Relaxed structures from a DFT study of an adatom of Si on free-standing monolayer 2H-MoTe2

They can include metastable forms and reference structures, such as a clean host or a free molecule. Learned potentials proposed many of the starting structures, and made any amorphous part.

A slab (Mo36SiTe72, charge +2), relaxed in HSE06:
109
Lattice="21.0747 0 0 -10.5374 18.2512 0 0 0 20" pbc="T T F"
Te 3.51 2.026 7.513
Te 7.019 2.032 7.48
Te 10.537 2.03 7.458
Te 14.055 2.033 7.482
Te 17.562 2.027 7.514
Te -1.765 5.036 7.518
Te 1.762 5.037 7.516
Te 5.269 5.062 7.48
Te 8.782 5.07 7.451
Te 12.291 5.07 7.452
Te 15.803 5.062 7.481
Te -3.515 8.106 7.465
Te -0.001 8.082 7.489
Te 3.513 8.106 7.465
Te 7.026 8.11 7.457
Te 10.537 8.109 7.451
Te 14.047 8.11 7.459
Te -5.275 11.154 7.465
Te -1.761 11.15 7.469
Te 1.759 11.151 7.468
Te 5.273 11.155 7.464
Te 8.787 11.156 7.481
Te 12.286 11.156 7.481
Te -7.057 14.205 7.517
Te -3.538 14.209 7.489
Te -0.001 14.199 7.469
Te 3.536 14.21 7.49
Te 7.055 14.205 7.517
Te 10.537 14.196 7.514
Te -1.76 17.241 7.465
Te 1.759 17.241 7.465
Te -5.294 17.259 7.516
Te 5.293 17.259 7.518
Te -0.002 1.977 7.65
Te -8.825 17.261 7.651
Te 8.823 17.262 7.651
Mo 10.537 6.084 9.243
Mo 7.039 0.007 9.273
Mo 10.537 0.003 9.252
Mo 14.033 0.006 9.274
Mo 3.538 0.058 9.348
Mo 1.819 3.033 9.348
Mo 5.271 3.043 9.292
Mo 8.786 3.05 9.251
Mo 15.803 3.044 9.294
Mo 19.253 3.033 9.35
Mo 12.287 3.051 9.251
Mo -0.001 6.055 9.296
Mo 3.525 6.092 9.272
Mo 7.034 6.084 9.25
Mo 14.038 6.083 9.251
Mo 17.547 6.093 9.274
Mo -1.764 9.118 9.259
Mo 1.762 9.119 9.259
Mo 5.271 9.124 9.251
Mo 8.785 9.116 9.251
Mo 12.287 9.116 9.251
Mo 15.803 9.124 9.252
Mo -3.522 12.164 9.259
Mo -0.001 12.167 9.254
Mo 3.52 12.164 9.259
Mo 7.022 12.15 9.273
Mo 10.537 12.164 9.293
Mo 14.051 12.15 9.273
Mo -5.294 15.224 9.296
Mo -1.759 15.218 9.259
Mo 1.756 15.218 9.26
Mo 5.293 15.224 9.297
Mo 8.819 15.156 9.349
Mo 12.255 15.156 9.349
Mo 17.536 0.06 9.35
Mo 21.073 -0.001 9.513
Te 10.536 2.033 11.04
Te 8.79 5.075 11.04
Te 12.282 5.075 11.041
Te 7.029 8.108 11.04
Te 10.536 8.099 11.041
Te 14.044 8.109 11.04
Te -1.756 11.153 11.044
Te 1.754 11.153 11.044
Te -0.001 14.194 11.045
Te 7.059 2.039 11.059
Te 14.014 2.039 11.059
Te -1.796 5.119 11.091
Te 1.794 5.119 11.091
Te 5.295 5.093 11.059
Te 15.777 5.094 11.06
Te -3.524 8.128 11.055
Te -0.001 8.119 11.053
Te 3.522 8.127 11.053
Te -5.26 11.135 11.055
Te 5.259 11.135 11.054
Te 8.773 11.117 11.059
Te 12.3 11.117 11.059
Te -7.001 14.137 11.091
Te 7 14.136 11.091
Te -3.506 14.191 11.053
Te 3.504 14.191 11.053
Te -5.207 17.245 11.091
Te -1.738 17.238 11.054
Te 1.735 17.238 11.055
Te 5.205 17.245 11.092
Te 3.582 2.068 11.153
Te 17.491 2.069 11.156
Te 0 2.214 11.166
Te 10.537 14.113 11.155
Te -8.62 17.144 11.166
Te 8.617 17.141 11.167
Si -0.001 -0.001 12.549

A slab (Mo36SiTe72, charge +1, net moment 1 μB), relaxed in HSE06:
109
Lattice="21.0747 0 0 -10.5374 18.2512 0 0 0 20" pbc="T T F"
Te 10.535 2.027 7.447
Te 12.288 5.069 7.449
Te 7.024 8.11 7.447
Te 10.534 8.107 7.449
Te 3.476 2.007 7.546
Te 7.011 2.018 7.462
Te 14.057 2.034 7.484
Te 17.569 2.034 7.509
Te -1.76 5.042 7.537
Te 1.745 5.09 7.467
Te 5.253 5.062 7.462
Te 8.772 5.064 7.456
Te 15.804 5.063 7.48
Te -3.516 8.107 7.466
Te -0.007 8.106 7.477
Te 3.51 8.114 7.468
Te 14.045 8.109 7.468
Te -5.274 11.153 7.466
Te -1.756 11.153 7.47
Te 1.762 11.159 7.457
Te 5.274 11.157 7.452
Te 8.79 11.156 7.484
Te 12.287 11.155 7.48
Te -7.051 14.206 7.537
Te -3.52 14.192 7.477
Te 0.007 14.198 7.457
Te 3.54 14.211 7.485
Te 7.056 14.203 7.5
Te 10.546 14.198 7.509
Te -5.257 17.218 7.467
Te -1.755 17.234 7.468
Te 1.762 17.24 7.452
Te 5.291 17.26 7.5
Te -0.002 1.983 7.637
Te -8.821 17.258 7.637
Te 8.825 17.263 7.652
Mo 10.549 0.005 9.242
Mo 8.779 3.028 9.24
Mo 12.278 3.05 9.246
Mo 7.012 6.089 9.24
Mo 10.535 6.082 9.239
Mo 5.279 9.133 9.242
Mo 8.78 9.108 9.246
Mo 0.011 12.174 9.248
Mo 3.523 12.162 9.25
Mo 1.757 15.221 9.25
Mo 17.518 0.063 9.336
Mo 15.808 3.047 9.291
Mo 5.288 3.053 9.266
Mo 1.747 3.153 9.321
Mo 0.011 6.098 9.291
Mo 3.505 6.089 9.261
Mo 14.035 6.075 9.252
Mo 17.537 6.1 9.276
Mo -5.268 9.126 9.254
Mo -1.763 9.125 9.258
Mo 1.752 9.138 9.253
Mo 12.279 9.117 9.252
Mo 14.051 12.138 9.276
Mo -3.517 12.162 9.258
Mo 7.014 12.156 9.264
Mo 10.543 12.167 9.291
Mo 8.813 15.139 9.335
Mo -5.251 15.212 9.291
Mo -1.747 15.2 9.253
Mo 5.301 15.228 9.284
Mo -6.933 18.187 9.321
Mo -3.512 18.243 9.261
Mo 3.497 18.247 9.264
Mo 19.261 3.019 9.355
Mo 12.245 15.17 9.355
Mo 0.009 0.005 9.504
Te 7.04 2.029 11.045
Te 10.53 2.029 11.035
Te 14.014 2.035 11.045
Te 5.277 5.082 11.045
Te 8.774 5.066 11.019
Te 12.275 5.071 11.039
Te 3.521 8.131 11.033
Te 7.022 8.104 11.035
Te 10.529 8.095 11.039
Te 14.041 8.107 11.034
Te 5.26 11.138 11.048
Te 8.769 11.119 11.045
Te -1.748 11.158 11.038
Te 1.761 11.162 11.041
Te 0.01 14.195 11.041
Te 3.511 14.194 11.036
Te -1.735 17.235 11.033
Te 1.738 17.237 11.048
Te 3.545 2.046 11.054
Te -1.785 5.124 11.075
Te 15.777 5.09 11.062
Te 1.777 5.163 11.116
Te -3.522 8.13 11.056
Te -0.002 8.143 11.057
Te -5.257 11.136 11.056
Te 12.297 11.118 11.062
Te -6.992 14.143 11.075
Te 6.998 14.137 11.084
Te -3.486 14.178 11.056
Te 8.617 17.142 11.128
Te -5.178 17.208 11.116
Te 5.205 17.243 11.084
Te 17.496 2.062 11.152
Te 0.006 2.216 11.193
Te 10.534 14.121 11.152
Te -8.615 17.148 11.193
Si 10.477 18.215 12.553

A slab (Mo36SiTe72, net moment 2 μB), relaxed in HSE06:
109
Lattice="21.0747 0 0 -10.5374 18.2512 0 0 0 20" pbc="T T F"
Te 0.004 2.039 6.972
Te 3.512 2.028 6.993
Te 7.026 2.028 6.983
Te 10.538 2.028 6.984
Te 14.052 2.027 6.993
Te 17.559 2.038 6.973
Te -1.756 5.067 6.996
Te 1.758 5.074 6.983
Te 5.269 5.071 6.983
Te 8.782 5.07 6.988
Te 12.294 5.071 6.984
Te 15.806 5.074 6.984
Te -3.511 8.112 6.987
Te 0 8.112 6.987
Te 3.512 8.113 6.99
Te 7.025 8.112 6.984
Te 10.538 8.112 6.984
Te 14.051 8.113 6.99
Te -5.268 11.154 6.987
Te -1.756 11.154 6.992
Te 1.756 11.154 6.987
Te 5.267 11.152 6.984
Te 8.782 11.156 6.994
Te 12.297 11.152 6.985
Te -7.027 14.197 6.997
Te -3.512 14.195 6.987
Te 0.001 14.195 6.987
Te 3.516 14.198 6.997
Te 7.019 14.188 6.974
Te 10.545 14.188 6.974
Te -8.77 17.235 6.973
Te -5.264 17.236 6.984
Te -1.756 17.236 6.99
Te 1.753 17.237 6.985
Te 5.259 17.236 6.974
Te 8.782 17.237 7.02
Mo 0.047 0.028 8.766
Mo 7.023 0.003 8.774
Mo 10.54 0.003 8.774
Mo 17.516 0.027 8.767
Mo 1.748 3.05 8.772
Mo 5.274 3.045 8.772
Mo 8.782 3.039 8.772
Mo 12.289 3.045 8.772
Mo 15.816 3.049 8.773
Mo 19.319 3.025 8.775
Mo 0.007 6.086 8.775
Mo 3.514 6.081 8.773
Mo 7.023 6.086 8.772
Mo 10.541 6.086 8.772
Mo 14.05 6.081 8.774
Mo 17.557 6.086 8.775
Mo -5.265 9.128 8.776
Mo -1.756 9.122 8.776
Mo 1.753 9.128 8.775
Mo 5.272 9.127 8.774
Mo 8.782 9.12 8.773
Mo 12.291 9.127 8.774
Mo -3.515 12.17 8.776
Mo 0.004 12.17 8.777
Mo 3.514 12.161 8.776
Mo 7.015 12.172 8.774
Mo 10.548 12.172 8.774
Mo 14.049 12.161 8.776
Mo -5.263 15.214 8.776
Mo -1.756 15.206 8.776
Mo 1.752 15.214 8.776
Mo 5.284 15.218 8.776
Mo 8.782 15.156 8.767
Mo 12.279 15.218 8.776
Mo -7.023 18.24 8.772
Mo 3.511 18.24 8.774
Te 8.783 17.239 10.482
Te 0.006 2.034 10.572
Te 3.513 2.029 10.552
Te 7.026 2.029 10.561
Te 10.537 2.029 10.562
Te 14.05 2.029 10.553
Te 17.557 2.034 10.573
Te -1.756 5.065 10.555
Te 1.759 5.072 10.564
Te 5.27 5.07 10.561
Te 8.782 5.07 10.556
Te 12.293 5.07 10.562
Te 15.804 5.072 10.564
Te -3.512 8.112 10.565
Te 0.001 8.111 10.565
Te 3.514 8.111 10.558
Te 7.026 8.111 10.562
Te 10.537 8.111 10.562
Te 14.05 8.112 10.559
Te -5.269 11.154 10.565
Te -1.756 11.154 10.561
Te 1.757 11.154 10.565
Te 5.269 11.151 10.565
Te 8.782 11.154 10.554
Te 12.295 11.151 10.565
Te -7.029 14.198 10.555
Te -3.512 14.196 10.565
Te 0.001 14.196 10.565
Te 3.517 14.198 10.556
Te 7.024 14.188 10.574
Te 10.54 14.188 10.574
Te -8.773 17.241 10.573
Te -5.265 17.239 10.564
Te -1.756 17.238 10.559
Te 1.754 17.239 10.565
Te 5.262 17.24 10.574
Si 8.806 17.25 13.028

A slab (Mo36SiTe72), relaxed in HSE06:
109
Lattice="21.0747 0 0 -10.5374 18.2512 0 0 0 20" pbc="T T F"
Te 7.021 2.032 7.249
Te 10.532 2.027 7.246
Te 14.043 2.027 7.243
Te 17.542 2.041 7.193
Te 12.287 5.074 7.238
Te 15.805 5.077 7.243
Te -3.508 8.117 7.243
Te 14.049 8.117 7.246
Te -5.267 11.155 7.249
Te 12.289 11.156 7.248
Te -7.025 14.193 7.247
Te -3.509 14.194 7.243
Te -8.771 17.232 7.214
Te -5.267 17.24 7.248
Te -1.757 17.236 7.249
Te 1.753 17.232 7.243
Te -0.008 2.033 7.286
Te 3.505 2.033 7.265
Te -1.755 5.071 7.26
Te 1.764 5.06 7.267
Te 5.266 5.071 7.266
Te 8.777 5.072 7.254
Te 0.006 8.101 7.27
Te 3.514 8.109 7.27
Te 7.024 8.113 7.26
Te 10.533 8.115 7.253
Te 1.763 11.15 7.262
Te -1.749 11.15 7.256
Te 5.271 11.154 7.269
Te 8.779 11.156 7.265
Te 0.006 14.192 7.256
Te 3.524 14.196 7.27
Te 7.037 14.194 7.265
Te 10.53 14.2 7.264
Te 5.268 17.236 7.259
Te 8.773 17.241 7.285
Mo 7.026 0.006 9.035
Mo 17.541 0.083 9.027
Mo 5.273 3.037 9.049
Mo 8.777 3.041 9.037
Mo 15.818 3.036 9.018
Mo 19.236 3.019 9.028
Mo 12.288 3.05 9.027
Mo -3.517 6.098 9.033
Mo 7.026 6.086 9.048
Mo 10.539 6.084 9.036
Mo 14.04 6.085 9.027
Mo -5.263 9.125 9.033
Mo -1.761 9.122 9.043
Mo 8.78 9.124 9.048
Mo 12.293 9.131 9.036
Mo -3.511 12.171 9.035
Mo 0.006 12.165 9.045
Mo 10.544 12.166 9.048
Mo 14.046 12.164 9.034
Mo -8.776 15.227 9.031
Mo -5.264 15.207 9.03
Mo -1.758 15.207 9.035
Mo 1.757 15.217 9.043
Mo -10.475 18.214 9.034
Mo -7.038 18.239 9.032
Mo 0.003 18.248 9.034
Mo 3.498 18.248 9.033
Mo 1.775 3.048 9.067
Mo 0.016 6.066 9.055
Mo 3.51 6.081 9.059
Mo 1.759 9.127 9.054
Mo 5.274 9.124 9.054
Mo 3.512 12.165 9.054
Mo 7.026 12.171 9.058
Mo 5.292 15.206 9.054
Mo 8.784 15.19 9.065
Te -0.046 2.007 10.823
Te 3.526 2.013 10.837
Te 7.032 2.024 10.831
Te 10.541 2.029 10.818
Te 14.049 2.035 10.809
Te -1.776 5.059 10.815
Te 5.276 5.066 10.837
Te 8.787 5.067 10.826
Te 12.295 5.07 10.821
Te 15.8 5.067 10.809
Te -3.518 8.113 10.83
Te -0.004 8.106 10.833
Te 3.515 8.114 10.842
Te 7.031 8.109 10.84
Te 10.543 8.109 10.826
Te 14.052 8.109 10.817
Te -5.268 11.154 10.819
Te -1.758 11.154 10.826
Te 1.754 11.155 10.841
Te 5.268 11.151 10.841
Te 8.788 11.151 10.837
Te 12.301 11.15 10.83
Te -7.022 14.198 10.818
Te -3.513 14.196 10.824
Te -0.001 14.198 10.826
Te 3.515 14.203 10.832
Te 10.558 14.192 10.836
Te -5.269 17.234 10.818
Te -1.756 17.237 10.82
Te 1.753 17.242 10.831
Te 5.268 17.26 10.814
Te 8.774 17.287 10.822
Te 17.547 2.037 10.873
Te 1.765 5.074 10.856
Te 7.025 14.186 10.854
Te -8.768 17.229 10.851
Si 20.183 0.515 12.807

A slab (Mo36SiTe72), relaxed in HSE06:
109
Lattice="21.0747 0 0 -10.5374 18.2512 0 0 0 20" pbc="T T F"
Te 0.005 2.039 6.978
Te 3.512 2.028 7
Te 7.027 2.028 6.991
Te 10.538 2.028 6.991
Te 14.052 2.028 7.001
Te 17.56 2.039 6.978
Te -1.755 5.066 7.005
Te 1.758 5.074 6.99
Te 5.27 5.071 6.991
Te 8.782 5.071 6.995
Te 12.295 5.071 6.991
Te 15.806 5.074 6.991
Te -3.511 8.112 6.995
Te 0 8.112 6.994
Te 3.512 8.113 6.998
Te 7.026 8.112 6.991
Te 10.539 8.112 6.991
Te 14.052 8.113 6.998
Te -5.267 11.154 6.995
Te -1.756 11.154 7.001
Te 1.756 11.154 6.994
Te 5.266 11.151 6.99
Te 8.782 11.156 7.001
Te 12.297 11.152 6.991
Te -7.027 14.198 7.005
Te -3.512 14.195 6.994
Te 0 14.195 6.994
Te 3.515 14.197 7.004
Te 7.017 14.187 6.977
Te 10.546 14.188 6.978
Te -8.768 17.236 6.978
Te -5.263 17.237 6.991
Te -1.755 17.237 6.998
Te 1.753 17.237 6.991
Te 5.257 17.236 6.977
Te 8.782 17.237 7.026
Mo 0.05 0.028 8.77
Mo 7.023 0.003 8.781
Mo 10.541 0.003 8.781
Mo 17.513 0.027 8.77
Mo 1.747 3.05 8.779
Mo 5.275 3.045 8.779
Mo 8.782 3.039 8.779
Mo 12.289 3.045 8.779
Mo 15.817 3.05 8.779
Mo 19.321 3.022 8.782
Mo 0.008 6.086 8.783
Mo 3.514 6.081 8.781
Mo 7.023 6.086 8.779
Mo 10.541 6.086 8.78
Mo 14.05 6.081 8.781
Mo 17.556 6.086 8.783
Mo -5.264 9.128 8.783
Mo -1.755 9.121 8.784
Mo 1.753 9.128 8.783
Mo 5.273 9.127 8.781
Mo 8.782 9.12 8.779
Mo 12.291 9.128 8.781
Mo -3.515 12.17 8.784
Mo 0.004 12.17 8.784
Mo 3.514 12.16 8.782
Mo 7.013 12.173 8.779
Mo 10.55 12.173 8.779
Mo 14.049 12.161 8.783
Mo -5.262 15.215 8.783
Mo -1.756 15.206 8.783
Mo 1.751 15.215 8.782
Mo 5.285 15.22 8.781
Mo 8.781 15.152 8.77
Mo 12.278 15.221 8.782
Mo -7.022 18.24 8.779
Mo 3.512 18.239 8.779
Te 8.783 17.239 10.483
Te 0.007 2.031 10.579
Te 3.513 2.029 10.559
Te 7.026 2.03 10.569
Te 10.538 2.03 10.569
Te 14.051 2.028 10.559
Te 17.558 2.031 10.579
Te -1.755 5.063 10.561
Te 1.76 5.072 10.572
Te 5.271 5.07 10.569
Te 8.782 5.07 10.564
Te 12.293 5.07 10.569
Te 15.805 5.071 10.572
Te -3.512 8.111 10.573
Te 0.001 8.111 10.573
Te 3.514 8.112 10.565
Te 7.027 8.112 10.569
Te 10.537 8.112 10.569
Te 14.05 8.112 10.566
Te -5.269 11.154 10.573
Te -1.755 11.154 10.568
Te 1.758 11.154 10.572
Te 5.269 11.151 10.572
Te 8.782 11.155 10.559
Te 12.295 11.152 10.572
Te -7.029 14.199 10.561
Te -3.512 14.196 10.573
Te 0.001 14.196 10.573
Te 3.518 14.199 10.561
Te 7.024 14.19 10.579
Te 10.538 14.19 10.58
Te -8.773 17.241 10.58
Te -5.265 17.239 10.572
Te -1.755 17.239 10.566
Te 1.754 17.239 10.572
Te 5.263 17.239 10.58
Si 8.762 17.213 13.023

A slab (Mo36SiTe72, charge -1, net moment 3 μB), relaxed in r2SCAN+rVV10:
109
Lattice="21.2375 0 0 -10.6187 18.3922 0 0 0 20" pbc="T T F"
Te 7.079 2.042 7.032
Te 10.622 2.042 7.032
Te 14.17 2.037 7.045
Te 17.708 2.049 7.015
Te 0.012 2.098 6.99
Te 3.531 2.054 7.048
Te 1.772 5.133 7.026
Te 5.308 5.112 7.034
Te 8.851 5.108 7.038
Te 12.392 5.107 7.032
Te 15.931 5.111 7.03
Te -3.539 8.177 7.032
Te -0.004 8.181 7.033
Te 3.531 8.179 7.035
Te 7.076 8.174 7.034
Te 10.619 8.176 7.032
Te 14.16 8.174 7.04
Te -5.305 11.237 7.037
Te -1.769 11.239 7.039
Te 1.761 11.24 7.033
Te 5.289 11.225 7.026
Te 8.836 11.242 7.047
Te 12.39 11.24 7.039
Te -7.064 14.296 7.03
Te -3.535 14.302 7.037
Te -0.002 14.303 7.032
Te 7.037 14.267 6.988
Te 10.63 14.297 7.035
Te -8.836 17.366 7.034
Te -5.309 17.368 7.04
Te -1.768 17.369 7.04
Te 1.77 17.367 7.03
Te 5.309 17.359 7.015
Te -1.77 5.112 7.052
Te 3.536 14.304 7.052
Te 8.89 17.347 7.118
Mo 3.546 0.001 8.829
Mo 7.081 0.003 8.829
Mo 10.627 0.001 8.828
Mo 17.644 0.031 8.813
Mo 0.095 0.136 8.825
Mo -1.757 3.047 8.829
Mo 1.749 3.108 8.827
Mo 5.316 3.072 8.827
Mo 8.85 3.059 8.827
Mo 12.389 3.065 8.825
Mo 15.953 3.072 8.824
Mo 0.011 6.147 8.83
Mo 3.539 6.14 8.828
Mo 7.078 6.132 8.826
Mo 10.625 6.133 8.826
Mo 14.162 6.123 8.827
Mo 17.686 6.141 8.829
Mo -5.301 9.194 8.83
Mo -1.773 9.193 8.831
Mo 1.76 9.202 8.83
Mo 5.301 9.192 8.827
Mo 8.847 9.187 8.826
Mo 12.387 9.193 8.829
Mo 3.531 12.244 8.829
Mo -7.067 12.261 8.831
Mo -3.536 12.26 8.831
Mo 0.001 12.265 8.831
Mo 7.032 12.259 8.826
Mo 10.621 12.256 8.829
Mo 8.777 15.176 8.824
Mo -8.814 15.309 8.831
Mo -5.302 15.316 8.831
Mo -1.764 15.321 8.83
Mo 1.755 15.332 8.829
Mo 5.332 15.325 8.829
Mo 3.546 18.367 8.824
Te 8.888 17.347 10.473
Te 7.079 2.044 10.622
Te 10.623 2.043 10.621
Te 14.17 2.037 10.605
Te 17.706 2.038 10.633
Te 3.532 2.056 10.608
Te -1.771 5.11 10.608
Te 1.774 5.133 10.63
Te 5.31 5.112 10.62
Te 8.851 5.108 10.615
Te 12.391 5.105 10.621
Te 15.93 5.106 10.625
Te -3.54 8.175 10.629
Te -0.003 8.18 10.628
Te 3.533 8.178 10.622
Te 7.077 8.173 10.62
Te 10.618 8.174 10.622
Te 14.159 8.172 10.618
Te -5.305 11.236 10.625
Te -1.769 11.239 10.623
Te 1.763 11.24 10.628
Te 5.291 11.224 10.63
Te 8.834 11.24 10.608
Te 12.389 11.239 10.621
Te -7.065 14.297 10.633
Te -3.534 14.303 10.625
Te -0.001 14.304 10.629
Te 3.538 14.306 10.608
Te 10.627 14.296 10.625
Te -8.837 17.368 10.627
Te -5.308 17.37 10.62
Te -1.767 17.371 10.618
Te 1.773 17.37 10.625
Te 5.318 17.366 10.633
Te 0.015 2.098 10.667
Te 7.039 14.265 10.667
Si 8.73 17.411 13.012

A slab (Mo36SiTe72, charge -1, net moment 1 μB), relaxed in r2SCAN+rVV10:
109
Lattice="21.2375 0 0 -10.6187 18.3922 0 0 0 20" pbc="T T F"
Te 3.557 2.04 7.035
Te 7.081 2.042 7.046
Te 10.621 2.042 7.048
Te 14.158 2.04 7.035
Te 17.698 2.03 7.02
Te -1.757 5.116 7.019
Te 8.848 5.11 7.041
Te 12.392 5.108 7.039
Te 1.782 5.162 6.99
Te -3.536 8.178 7.036
Te 3.543 8.195 7.039
Te 7.078 8.18 7.042
Te 10.621 8.175 7.046
Te 14.162 8.174 7.038
Te -5.307 11.241 7.047
Te -1.768 11.243 7.041
Te 1.766 11.247 7.042
Te 5.301 11.244 7.046
Te 8.845 11.241 7.04
Te 12.388 11.244 7.042
Te -7.077 14.308 7.042
Te -3.536 14.304 7.046
Te 0 14.305 7.049
Te 3.531 14.305 7.041
Te 7.062 14.293 7.04
Te 8.801 17.332 6.983
Te -8.837 17.37 7.045
Te -5.294 17.364 7.037
Te -1.765 17.369 7.043
Te 1.768 17.368 7.041
Te 0.04 2.021 7.118
Te 5.302 5.121 7.053
Te 15.943 5.102 7.054
Te 0.001 8.177 7.06
Te 10.606 14.311 7.052
Te 5.305 17.368 7.059
Mo 14.144 0.006 8.837
Mo 15.935 3.036 8.83
Mo 5.315 3.069 8.834
Mo 8.852 3.069 8.836
Mo 12.398 3.067 8.835
Mo 19.412 3.1 8.817
Mo 1.868 3.203 8.823
Mo -3.509 6.14 8.83
Mo 0.016 6.109 8.835
Mo 7.084 6.141 8.835
Mo 10.621 6.126 8.834
Mo 14.158 6.133 8.832
Mo 3.516 6.163 8.835
Mo -5.306 9.19 8.834
Mo -1.781 9.206 8.837
Mo 1.78 9.213 8.839
Mo 5.31 9.204 8.838
Mo 8.847 9.2 8.836
Mo 12.396 9.199 8.834
Mo -7.079 12.263 8.835
Mo -3.532 12.261 8.838
Mo -0.001 12.259 8.84
Mo 3.529 12.268 8.84
Mo 7.073 12.257 8.838
Mo 10.612 12.257 8.835
Mo -8.845 15.323 8.833
Mo -5.301 15.328 8.838
Mo -1.767 15.328 8.84
Mo 1.771 15.329 8.84
Mo 5.298 15.311 8.839
Mo 8.809 15.335 8.834
Mo 10.528 18.241 8.821
Mo -7.039 18.386 8.837
Mo -3.531 18.383 8.838
Mo 0.004 18.386 8.838
Mo 7.104 18.387 8.835
Te 0.039 2.021 10.482
Te 3.551 2.048 10.631
Te 7.08 2.045 10.627
Te 10.623 2.045 10.625
Te 14.162 2.044 10.634
Te 17.709 2.038 10.639
Te -1.759 5.102 10.641
Te 5.302 5.12 10.618
Te 8.848 5.111 10.629
Te 12.394 5.109 10.628
Te 15.943 5.101 10.609
Te -3.537 8.172 10.633
Te 0 8.171 10.616
Te 3.543 8.191 10.637
Te 7.08 8.178 10.631
Te 10.622 8.175 10.623
Te 14.162 8.172 10.628
Te -5.309 11.238 10.625
Te -1.77 11.241 10.637
Te 1.766 11.245 10.638
Te 5.304 11.244 10.632
Te 8.847 11.24 10.632
Te 12.387 11.243 10.627
Te -7.081 14.308 10.629
Te -3.538 14.304 10.632
Te 0 14.305 10.632
Te 3.533 14.306 10.639
Te 7.066 14.295 10.635
Te 10.607 14.311 10.617
Te -8.847 17.37 10.62
Te -5.296 17.365 10.64
Te -1.765 17.37 10.635
Te 1.769 17.37 10.636
Te 5.309 17.372 10.616
Te 1.78 5.149 10.678
Te 8.812 17.341 10.683
Si -0.128 2.13 13.017

A slab (Mo36SiTe72, charge -1, net moment 3 μB), relaxed in r2SCAN+rVV10:
109
Lattice="21.2375 0 0 -10.6187 18.3922 0 0 0 20" pbc="T T F"
Te 7.068 2.03 7.507
Te 10.625 2.041 7.483
Te 14.178 2.039 7.507
Te -1.752 5.115 7.534
Te 5.29 5.108 7.512
Te 8.845 5.104 7.491
Te 12.4 5.106 7.497
Te 15.953 5.092 7.527
Te 1.764 5.158 7.495
Te -3.539 8.175 7.515
Te -0.003 8.181 7.525
Te 3.539 8.188 7.502
Te 7.083 8.177 7.499
Te 10.624 8.173 7.498
Te 14.161 8.174 7.505
Te -5.319 11.246 7.508
Te -1.774 11.243 7.498
Te 1.767 11.246 7.496
Te 5.309 11.243 7.496
Te 8.862 11.246 7.526
Te 12.379 11.256 7.541
Te -3.55 14.302 7.522
Te 0.001 14.301 7.489
Te 3.544 14.301 7.507
Te -5.266 17.341 7.464
Te -1.759 17.362 7.49
Te 1.772 17.363 7.491
Te 5.301 17.358 7.527
Te 3.499 2.034 7.588
Te 17.744 2.01 7.597
Te -7.112 14.332 7.573
Te 7.093 14.303 7.571
Te 10.614 14.32 7.569
Te 8.844 17.346 7.645
Te -8.896 17.433 7.745
Te 0.024 1.971 7.753
Mo 10.626 -0.002 9.278
Mo 5.331 3.077 9.31
Mo 8.86 3.056 9.28
Mo 12.391 3.058 9.285
Mo 15.921 3.053 9.327
Mo -3.526 6.146 9.321
Mo 7.08 6.133 9.286
Mo 10.62 6.125 9.284
Mo 14.166 6.129 9.296
Mo 0.015 6.157 9.34
Mo 3.524 6.167 9.311
Mo -5.313 9.203 9.301
Mo -1.775 9.217 9.303
Mo 1.775 9.219 9.299
Mo 5.311 9.207 9.29
Mo 8.858 9.188 9.298
Mo 12.387 9.185 9.303
Mo -3.538 12.249 9.301
Mo 7.066 12.221 9.316
Mo -7.066 12.251 9.325
Mo -0.003 12.267 9.291
Mo 3.534 12.257 9.295
Mo -5.292 15.35 9.331
Mo -1.753 15.323 9.29
Mo 1.763 15.319 9.29
Mo 5.277 15.321 9.331
Mo -6.873 18.341 9.349
Mo -3.523 18.355 9.296
Mo 3.517 18.385 9.302
Mo -1.79 3.162 9.387
Mo 1.818 3.256 9.378
Mo 10.608 12.268 9.351
Mo 8.864 15.278 9.407
Mo 12.346 15.274 9.409
Mo 7.01 18.321 9.383
Mo 10.462 18.281 9.581
Te 7.1 2.035 11.08
Te 10.62 2.04 11.076
Te 14.137 2.04 11.099
Te 17.68 2.042 11.133
Te 3.579 2.059 11.109
Te 5.316 5.123 11.088
Te 8.849 5.099 11.073
Te 12.387 5.102 11.077
Te 15.927 5.112 11.1
Te -3.544 8.195 11.1
Te 0.001 8.219 11.102
Te 3.549 8.206 11.094
Te 7.079 8.167 11.08
Te 10.62 8.155 11.09
Te 14.16 8.167 11.092
Te -5.296 11.23 11.108
Te 5.288 11.222 11.101
Te 8.837 11.205 11.114
Te 12.396 11.216 11.11
Te -1.764 11.251 11.097
Te 1.762 11.251 11.092
Te 7.021 14.227 11.125
Te -7.042 14.271 11.136
Te -3.515 14.294 11.092
Te 0.001 14.302 11.089
Te 3.507 14.286 11.103
Te 5.199 17.343 11.147
Te -1.74 17.366 11.083
Te 1.746 17.363 11.085
Te 0.042 2.202 11.2
Te -1.775 5.195 11.168
Te 1.795 5.235 11.193
Te 10.61 14.252 11.218
Te -8.658 17.336 11.171
Te -5.19 17.338 11.186
Te 8.582 17.209 11.311
Si 10.604 18.298 12.536
